Relaxed point defects in CdS (F-43m)

Each is one defect in a periodic cell, named by the atoms that it adds and removes. Nearby atoms may have rearranged, and its site needn't be the most stable one. Unless it was free, the lattice is the bulk crystal's, which may come from another functional.

One interstitial C atom (CCd27S27, charge -2), loosely relaxed in r2SCAN:
55
Lattice="-8.8172 0 8.8172 0 8.8172 8.8172 -8.8172 8.8172 0" pbc="T T T"
Cd -2.953 2.955 0.023
Cd -0.435 0.432 0.447
Cd -0.026 2.939 2.938
Cd -3.314 0.122 3.299
S -7.291 7.322 4.279
S -4.377 4.383 4.383
S -10.298 10.297 4.429
Cd -8.783 3.02 5.762
Cd -5.814 5.921 5.816
Cd -8.768 8.776 5.776
Cd -11.826 11.709 5.931
S -7.248 10.208 7.248
S -10.185 13.091 7.18
S -7.285 4.431 7.293
S -10.255 7.313 7.263
S -4.276 7.323 7.291
S -13.311 10.181 7.3
S -8.579 15.868 8.538
Cd -11.259 14.891 8.638
Cd -8.735 11.732 8.733
Cd -8.769 5.895 8.768
Cd -11.763 8.789 8.755
Cd -5.777 8.776 8.765
Cd -14.572 11.829 8.781
S -12.99 13.299 10.097
S -13.201 7.212 10.156
S -10.194 10.198 10.207
S -7.196 13.109 10.191
S -10.252 4.415 10.253
S -7.257 7.311 10.253
S -4.441 10.309 10.297
S -16.074 10.385 10.289
S -10.699 16.315 10.698
Cd -8.675 14.876 11.29
Cd -14.61 8.76 11.607
Cd -11.638 11.789 11.632
Cd -14.482 14.657 11.637
Cd -11.731 5.915 11.749
Cd -8.748 8.781 11.771
Cd -5.937 11.728 11.824
S -15.946 13.056 13.015
S -10.116 13.299 13.008
S -13.04 10.173 13.068
S -10.132 7.2 13.22
S -7.303 10.197 13.311
S -13.458 16.127 13.444
Cd -11.661 14.67 14.491
Cd -11.572 8.754 14.631
Cd -14.545 11.611 14.553
Cd -17.199 14.577 14.606
Cd -15.153 17.36 15.133
S -13.038 13.081 15.962
S -10.284 10.404 16.093
C -16.123 15.704 16.118
Cd -14.618 14.612 17.246

One interstitial C atom (CCd27S27, charge -1, atomic moments summing to 0.6 μB), relaxed in r2SCAN:
55
Lattice="-8.8172 0 8.8172 0 8.8172 8.8172 -8.8172 8.8172 0" pbc="T T T"
Cd -2.972 2.982 0.017
Cd -0.306 0.488 0.342
Cd -0.034 2.968 2.944
Cd -3.146 0.066 3.134
S -7.305 7.332 4.33
S -4.375 4.403 4.37
S -10.281 10.297 4.415
Cd -8.757 2.972 5.802
Cd -5.818 5.908 5.827
Cd -8.774 8.805 5.814
Cd -11.781 11.747 5.896
S -10.213 13.164 7.247
S -7.292 4.423 7.3
S -10.251 7.319 7.279
S -4.314 7.324 7.316
S -13.253 10.222 7.294
S -7.275 10.248 7.282
S -8.377 15.954 8.337
Cd -11.512 14.758 8.747
Cd -5.779 2.988 8.756
Cd -8.771 5.891 8.773
Cd -11.757 8.789 8.757
Cd -5.808 8.797 8.773
Cd -8.767 11.744 8.763
S -13.237 7.221 10.132
S -10.26 4.422 10.249
S -10.209 10.199 10.221
S -13.062 13.232 10.178
S -7.272 13.179 10.227
S -7.273 7.316 10.253
S -4.427 10.307 10.284
S -16.053 10.416 10.335
S -10.505 16.266 10.519
Cd -14.637 8.738 11.621
Cd -8.767 14.751 11.568
Cd -11.735 5.924 11.727
Cd -11.673 11.716 11.671
Cd -14.544 14.672 11.662
Cd -8.753 8.78 11.767
Cd -5.917 11.75 11.785
S -13.078 10.129 13.107
S -15.962 13.068 13.053
S -10.19 13.218 13.096
S -10.13 7.202 13.231
S -7.292 10.215 13.271
S -13.332 16.141 13.328
Cd -14.562 11.601 14.566
Cd -17.281 14.521 14.62
Cd -11.677 14.679 14.556
Cd -11.593 8.723 14.651
Cd -14.943 17.418 14.968
C -15.997 15.786 15.934
S -13.106 13.113 15.986
S -10.331 10.408 16.088
Cd -14.676 14.574 17.311

One interstitial C atom (CCd27S27, charge +1, atomic moments summing to 0.6 μB), loosely relaxed in r2SCAN:
55
Lattice="-8.8172 0 8.8172 0 8.8172 8.8172 -8.8172 8.8172 0" pbc="T T T"
Cd -0.044 0.058 0.084
Cd -2.909 5.842 2.942
Cd -0.254 2.918 2.969
Cd -5.509 8.475 3.256
S -4.43 4.411 4.402
S -7.394 7.343 4.392
S -10.371 10.186 4.432
Cd -2.92 2.959 5.83
Cd -5.955 11.757 5.846
Cd -5.905 5.902 5.853
Cd -8.844 8.814 5.912
Cd -2.856 8.799 5.95
S -7.38 4.421 7.314
S -10.316 7.308 7.33
S -4.424 7.34 7.329
S -13.186 10.227 7.267
S -7.367 10.269 7.343
S -10.297 13.222 7.333
Cd -5.476 3.299 8.404
Cd -8.835 5.899 8.82
Cd -2.871 5.963 8.783
Cd -11.734 8.818 8.811
Cd -5.896 8.814 8.81
Cd -8.837 11.757 8.801
Cd -3.024 11.756 8.773
Cd -5.942 14.681 8.786
S -10.336 4.395 10.218
S -13.192 7.273 10.235
S -7.357 7.328 10.276
S -10.293 10.274 10.281
S -4.431 10.268 10.279
S -7.364 13.204 10.279
S -13.144 13.301 10.281
S -10.296 16.175 10.33
C -16.707 10.274 10.386
S -15.19 10.705 10.632
Cd -8.825 8.807 11.743
Cd -11.727 11.759 11.745
Cd -5.886 11.753 11.74
Cd -8.841 14.658 11.731
Cd -5.959 5.823 11.75
Cd -3.048 8.76 11.764
S -10.289 7.332 13.222
S -7.356 10.274 13.203
S -16.275 13.167 13.187
S -10.3 13.222 13.234
S -13.311 16.094 13.227
S -13.144 10.295 13.311
Cd -5.939 8.788 14.672
Cd -8.824 11.738 14.652
Cd -17.623 14.713 14.708
Cd -11.804 14.678 14.687
S -13.3 13.211 16.13
S -10.266 10.323 16.193
S -16.22 16.216 16.22

One interstitial C atom (CCd27S27, charge +3, atomic moments summing to 0.5 μB), loosely relaxed in r2SCAN:
55
Lattice="-8.8172 0 8.8172 0 8.8172 8.8172 -8.8172 8.8172 0" pbc="T T T"
Cd -0.027 0.026 0.028
Cd -5.97 5.969 0.053
Cd -2.701 2.721 0.195
Cd -2.69 0.199 2.708
Cd -0.173 2.712 2.712
Cd -8.734 5.838 2.914
Cd -5.843 8.733 2.916
Cd -5.88 2.972 2.974
Cd -2.971 5.896 2.977
S -4.388 4.388 4.4
S -7.318 7.307 4.394
S -10.254 10.269 4.46
Cd -8.737 2.907 5.844
Cd -2.965 2.968 5.888
Cd -11.349 5.884 5.874
Cd -5.853 5.854 5.865
Cd -8.752 8.746 5.87
Cd -2.915 8.745 5.852
Cd -5.896 11.348 5.877
Cd -5.958 0.044 5.951
Cd -0.063 5.971 5.965
S -7.318 4.371 7.325
S -4.382 7.311 7.329
S -13.187 10.236 7.301
S -10.248 13.183 7.31
S -10.241 7.399 7.418
S -7.409 10.225 7.418
Cd -5.838 2.9 8.734
Cd -2.907 5.84 8.744
Cd -8.751 5.857 8.749
Cd -5.851 8.759 8.758
Cd -11.77 8.855 8.856
Cd -8.85 11.77 8.854
S -7.419 7.413 10.229
S -13.169 13.155 10.206
S -10.264 4.455 10.288
S -13.191 7.299 10.253
S -16.1 10.27 10.289
S -10.297 10.292 10.295
S -4.443 10.269 10.277
S -7.301 13.18 10.255
S -10.28 16.096 10.292
Cd -5.888 5.883 11.328
Cd -8.855 8.859 11.767
Cd -11.756 11.751 11.754
S -10.254 7.312 13.195
S -13.171 10.2 13.172
S -7.305 10.244 13.188
S -10.206 13.154 13.169
S -15.698 13.545 13.542
S -13.538 15.675 13.522
C -14.277 14.271 14.259
S -13.561 13.546 15.679
S -10.287 10.281 16.112
S -16.225 16.223 16.221
